Relaxed structures: P-3m1 ZrS2(0001) on I-42m Cu2CdSnTe4(001)

10 cells of ZrS2(0001) on 3 of Cu2CdSnTe4(001), with [1-100] along [100]; the film is strained by +1.4% and −2.5% in the plane and +0.7% along its normal. The learned potential PET-MAD placed the film on the substrate, for up to three pairs of terminations. DFT then relaxed up to 6 Å on each side of the interface, with the rest of the substrate held and the rest of the film rigid, and the same atoms of each slab alone.

The interface (12 Cd, 24 Cu, 80 S, 12 Sn, 48 Te and 40 Zr atoms), relaxed in r2SCAN+rVV10:
216
Lattice="6.2137 0 0 0 18.6409 0 0 0 60.48" pbc="T T F"
Cu 3.115 0.028 7.464
Te 4.884 1.679 7.457
Te 1.371 4.562 7.458
Cu 3.115 6.241 7.464
Te 4.884 7.892 7.457
Te 1.371 10.776 7.458
Cu 3.115 12.455 7.464
Te 4.884 14.106 7.457
Te 1.371 16.989 7.458
Cd 3.104 3.095 9.165
Sn 6.209 6.207 9.237
Cd 3.104 9.309 9.165
Sn 6.209 12.421 9.237
Cd 3.104 15.523 9.165
Sn 6.209 18.634 9.237
Te 1.55 1.54 10.974
Te 4.655 4.668 10.973
Te 1.55 7.753 10.974
Te 4.655 10.882 10.973
Te 1.55 13.967 10.974
Te 4.655 17.096 10.973
Cu 3.107 0 12.301
Cu 0 3.107 12.301
Cu 3.107 6.214 12.301
Cu 0 9.321 12.301
Cu 3.107 12.427 12.301
Cu 0 15.534 12.301
Te 4.648 1.566 13.635
Te 1.566 4.648 13.635
Te 4.648 7.78 13.635
Te 1.566 10.861 13.635
Te 4.648 13.993 13.635
Te 1.566 17.075 13.635
Cd 0 0 15.388
Sn 3.107 3.107 15.388
Cd 0 6.214 15.388
Sn 3.107 9.321 15.388
Cd 0 12.427 15.388
Sn 3.107 15.534 15.388
Te 1.566 1.566 17.142
Te 4.648 4.648 17.142
Te 1.566 7.78 17.142
Te 4.648 10.861 17.142
Te 1.566 13.993 17.142
Te 4.648 17.075 17.142
Cu 3.107 0 18.476
Cu 0 3.107 18.476
Cu 3.107 6.214 18.476
Cu 0 9.321 18.476
Cu 3.107 12.427 18.476
Cu 0 15.534 18.476
Te 4.673 1.541 19.81
Te 1.541 4.673 19.81
Te 4.673 7.755 19.81
Te 1.541 10.886 19.81
Te 4.673 13.968 19.81
Te 1.541 17.1 19.81
Sn 0 0 21.564
Cd 3.107 3.107 21.564
Sn 0 6.214 21.564
Cd 3.107 9.321 21.564
Sn 0 12.427 21.564
Cd 3.107 15.534 21.564
Te 1.541 1.541 23.317
Te 4.673 4.673 23.317
Te 1.541 7.755 23.317
Te 4.673 10.886 23.317
Te 1.541 13.968 23.317
Te 4.673 17.1 23.317
Cu 3.107 0 24.651
Cu 0 3.107 24.651
Cu 3.107 6.214 24.651
Cu 0 9.321 24.651
Cu 3.107 12.427 24.651
Cu 0 15.534 24.651
Te 4.66 1.567 25.958
Te 1.564 4.652 25.984
Te 4.664 7.762 25.99
Te 1.55 10.879 25.983
Te 4.648 13.991 25.974
Te 1.551 17.078 25.958
Sn 3.136 3.117 27.714
Sn 3.109 9.329 27.708
Sn 3.083 15.527 27.704
Cd 0.001 0.005 27.751
Cd 6.206 6.185 27.803
Cd 0.018 12.468 27.789
Te 1.78 1.42 29.416
Te 4.516 10.972 29.447
Te 4.443 17.218 29.409
Te 4.614 4.613 29.534
Te 1.689 7.712 29.46
Te 1.607 14.031 29.518
Cu 6.203 9.34 30.315
Cu 6.146 2.803 30.37
Cu 0.08 15.841 30.379
S 6.143 1.93 32.511
S 6.198 16.735 32.513
S 3.083 0.004 32.564
S 3.045 3.759 32.611
S 6.167 5.627 32.613
S 6.17 9.318 32.599
S 3.069 11.181 32.642
S 6.172 13.03 32.595
S 3.096 14.906 32.612
S 3.071 7.467 32.658
Zr 0.983 0.007 33.964
Zr 4.053 1.883 34.026
Zr 0.969 3.752 34.064
Zr 4.082 5.605 34.095
Zr 0.987 7.457 34.112
Zr 4.075 9.328 34.106
Zr 0.986 11.198 34.082
Zr 4.095 13.049 34.08
Zr 1.002 14.904 34.054
Zr 4.085 16.779 34.05
S 5.125 0.013 35.441
S 1.962 1.842 35.462
S 5.086 3.713 35.508
S 1.978 5.582 35.539
S 5.102 7.462 35.546
S 1.979 9.332 35.541
S 5.109 11.192 35.535
S 1.992 13.066 35.523
S 5.121 14.937 35.5
S 1.989 16.812 35.462
S 2.986 0.008 38.471
S 6.093 1.872 38.471
S 2.986 3.736 38.471
S 6.093 5.6 38.471
S 2.986 7.465 38.471
S 6.093 9.329 38.471
S 2.986 11.193 38.471
S 6.093 13.057 38.471
S 2.986 14.921 38.471
S 6.093 16.785 38.471
Zr 0.9 0.009 39.922
Zr 4.006 1.873 39.922
Zr 0.9 3.737 39.922
Zr 4.006 5.601 39.922
Zr 0.9 7.465 39.922
Zr 4.006 9.329 39.922
Zr 0.9 11.193 39.922
Zr 4.006 13.057 39.922
Zr 0.9 14.921 39.922
Zr 4.006 16.786 39.922
S 5.022 0.009 41.372
S 1.916 1.873 41.372
S 5.022 3.738 41.372
S 1.916 5.602 41.372
S 5.022 7.466 41.372
S 1.916 9.33 41.372
S 5.022 11.194 41.372
S 1.916 13.058 41.372
S 5.022 14.922 41.372
S 1.916 16.786 41.372
S 2.986 0.008 44.366
S 6.093 1.872 44.366
S 2.986 3.736 44.366
S 6.093 5.6 44.366
S 2.986 7.465 44.366
S 6.093 9.329 44.366
S 2.986 11.193 44.366
S 6.093 13.057 44.366
S 2.986 14.921 44.366
S 6.093 16.785 44.366
Zr 0.9 0.009 45.817
Zr 4.006 1.873 45.817
Zr 0.9 3.737 45.817
Zr 4.006 5.601 45.817
Zr 0.9 7.465 45.817
Zr 4.006 9.329 45.817
Zr 0.9 11.193 45.817
Zr 4.006 13.057 45.817
Zr 0.9 14.921 45.817
Zr 4.006 16.786 45.817
S 5.022 0.009 47.266
S 1.916 1.873 47.266
S 5.022 3.738 47.266
S 1.916 5.602 47.266
S 5.022 7.466 47.266
S 1.916 9.33 47.266
S 5.022 11.194 47.266
S 1.916 13.058 47.266
S 5.022 14.922 47.266
S 1.916 16.786 47.266
S 2.929 0.011 50.181
S 6.036 1.875 50.181
S 2.929 3.739 50.181
S 6.036 5.603 50.181
S 2.929 7.467 50.181
S 6.036 9.331 50.181
S 2.929 11.195 50.181
S 6.036 13.059 50.181
S 2.929 14.924 50.181
S 6.036 16.788 50.181
Zr 0.841 0.003 51.625
Zr 3.948 1.867 51.625
Zr 0.841 3.731 51.625
Zr 3.948 5.596 51.625
Zr 0.841 7.46 51.625
Zr 3.948 9.324 51.625
Zr 0.841 11.188 51.625
Zr 3.948 13.052 51.625
Zr 0.841 14.916 51.625
Zr 3.948 16.78 51.625
S 4.962 0.01 53.073
S 1.855 1.874 53.073
S 4.962 3.738 53.073
S 1.855 5.602 53.073
S 4.962 7.466 53.073
S 1.855 9.33 53.073
S 4.962 11.194 53.073
S 1.855 13.058 53.073
S 4.962 14.922 53.073
S 1.855 16.787 53.073

The strained slab of P-3m1 ZrS2(0001) alone (80 S and 40 Zr atoms), relaxed in r2SCAN+rVV10:
120
Lattice="6.2137 0 0 0 18.6409 0 0 0 33.6" pbc="T T F"
S 3.068 0.019 6.591
S 6.175 1.883 6.592
S 3.068 3.747 6.592
S 6.176 5.61 6.592
S 3.068 7.476 6.592
S 6.174 9.338 6.59
S 3.069 11.202 6.59
S 6.175 13.068 6.59
S 3.068 14.931 6.591
S 6.175 16.795 6.591
Zr 0.978 0.016 8.04
Zr 4.085 1.879 8.041
Zr 0.978 3.744 8.044
Zr 4.085 5.608 8.038
Zr 0.979 7.472 8.04
Zr 4.086 9.336 8.044
Zr 0.979 11.2 8.037
Zr 4.086 13.064 8.039
Zr 0.98 14.929 8.042
Zr 4.086 16.793 8.04
S 5.106 0.02 9.486
S 1.999 1.884 9.486
S 5.104 3.749 9.486
S 1.999 5.613 9.486
S 5.105 7.476 9.486
S 1.998 9.342 9.486
S 5.106 11.206 9.485
S 1.998 13.069 9.485
S 5.104 14.933 9.485
S 1.998 16.798 9.486
S 3.005 0.011 12.408
S 6.112 1.875 12.408
S 3.005 3.74 12.408
S 6.112 5.604 12.408
S 3.005 7.468 12.408
S 6.112 9.332 12.408
S 3.005 11.196 12.408
S 6.112 13.06 12.408
S 3.005 14.924 12.408
S 6.112 16.788 12.408
Zr 0.919 0.012 13.859
Zr 4.026 1.876 13.859
Zr 0.919 3.74 13.859
Zr 4.026 5.604 13.859
Zr 0.919 7.468 13.859
Zr 4.026 9.333 13.859
Zr 0.919 11.197 13.859
Zr 4.026 13.061 13.859
Zr 0.919 14.925 13.859
Zr 4.026 16.789 13.859
S 5.042 0.013 15.309
S 1.935 1.877 15.309
S 5.042 3.741 15.309
S 1.935 5.605 15.309
S 5.042 7.469 15.309
S 1.935 9.333 15.309
S 5.042 11.197 15.309
S 1.935 13.061 15.309
S 5.042 14.925 15.309
S 1.935 16.789 15.309
S 3.005 0.011 18.303
S 6.112 1.875 18.303
S 3.005 3.74 18.303
S 6.112 5.604 18.303
S 3.005 7.468 18.303
S 6.112 9.332 18.303
S 3.005 11.196 18.303
S 6.112 13.06 18.303
S 3.005 14.924 18.303
S 6.112 16.788 18.303
Zr 0.919 0.012 19.754
Zr 4.026 1.876 19.754
Zr 0.919 3.74 19.754
Zr 4.026 5.604 19.754
Zr 0.919 7.468 19.754
Zr 4.026 9.333 19.754
Zr 0.919 11.197 19.754
Zr 4.026 13.061 19.754
Zr 0.919 14.925 19.754
Zr 4.026 16.789 19.754
S 5.042 0.013 21.204
S 1.935 1.877 21.204
S 5.042 3.741 21.204
S 1.935 5.605 21.204
S 5.042 7.469 21.204
S 1.935 9.333 21.204
S 5.042 11.197 21.204
S 1.935 13.061 21.204
S 5.042 14.925 21.204
S 1.935 16.789 21.204
S 2.949 0.014 24.119
S 6.056 1.878 24.119
S 2.949 3.742 24.119
S 6.056 5.606 24.119
S 2.949 7.47 24.119
S 6.056 9.335 24.119
S 2.949 11.199 24.119
S 6.056 13.063 24.119
S 2.949 14.927 24.119
S 6.056 16.791 24.119
Zr 0.86 0.007 25.562
Zr 3.967 1.871 25.562
Zr 0.86 3.735 25.562
Zr 3.967 5.599 25.562
Zr 0.86 7.463 25.562
Zr 3.967 9.327 25.562
Zr 0.86 11.191 25.562
Zr 3.967 13.055 25.562
Zr 0.86 14.919 25.562
Zr 3.967 16.783 25.562
S 4.982 0.013 27.01
S 1.875 1.877 27.01
S 4.982 3.741 27.01
S 1.875 5.605 27.01
S 4.982 7.469 27.01
S 1.875 9.333 27.01
S 4.982 11.197 27.01
S 1.875 13.062 27.01
S 4.982 14.926 27.01
S 1.875 16.79 27.01
